Relaxed structures: CsVSe2

Films of CsVSe2 were cut with (001) or (100) faces. Each has the bulk's composition, and bare surfaces. Indices refer to the conventional cell of the ordered crystal (C2/c). The in-plane lattice was held at the bulk's, and all atoms relaxed.

The (100) surface of CsVSe2 (C2/c), 10.5 Å film, spin-polarized, relaxed in r2SCAN:
24
Lattice="6.0439 0 0 0 12.8878 0 0 0 22.6726" pbc="T T F"
Se 4.475 1.368 6.518
Se 1.453 11.52 6.518
V 2.943 0.031 7.754
V 5.964 12.857 7.754
Cs 0.044 4.289 8.007
Cs 3.066 8.599 8.007
Se 1.412 1.246 9.19
Se 4.434 11.642 9.19
Se 3.014 5.152 9.925
Se 6.036 7.736 9.925
Cs 4.48 1.843 11.336
V 1.458 6.415 11.336
V 4.48 6.473 11.336
Cs 1.458 11.045 11.336
Se 5.946 5.152 12.748
Se 2.924 7.736 12.748
Se 1.503 1.246 13.482
Se 4.525 11.642 13.482
Cs 2.872 4.289 14.666
Cs 5.894 8.599 14.666
V 6.017 0.031 14.919
V 2.995 12.857 14.919
Se 4.485 1.368 16.155
Se 1.463 11.52 16.155

The (100) surface of CsVSe2 (C2/c), 10.5 Å film, spin-polarized, relaxed in PBEsol:
24
Lattice="5.7239 0 0 0 12.6482 0 0 0 22.6726" pbc="T T F"
Se 4.259 1.337 6.614
Se 1.397 11.312 6.614
V 2.821 0.011 7.895
V 5.683 12.637 7.895
Cs 0.008 4.217 8.073
Cs 2.87 8.432 8.073
Se 1.384 1.283 9.259
Se 4.246 11.365 9.259
Se 2.836 5.033 9.98
Se 5.698 7.615 9.98
Cs 4.243 1.859 11.336
V 1.381 6.302 11.336
V 4.243 6.346 11.336
Cs 1.381 10.789 11.336
Se 5.65 5.033 12.693
Se 2.788 7.615 12.693
Se 1.377 1.283 13.414
Se 4.239 11.365 13.414
Cs 2.753 4.217 14.6
Cs 5.615 8.432 14.6
V 5.665 0.011 14.777
V 2.803 12.637 14.777
Se 4.227 1.337 16.059
Se 1.365 11.312 16.059
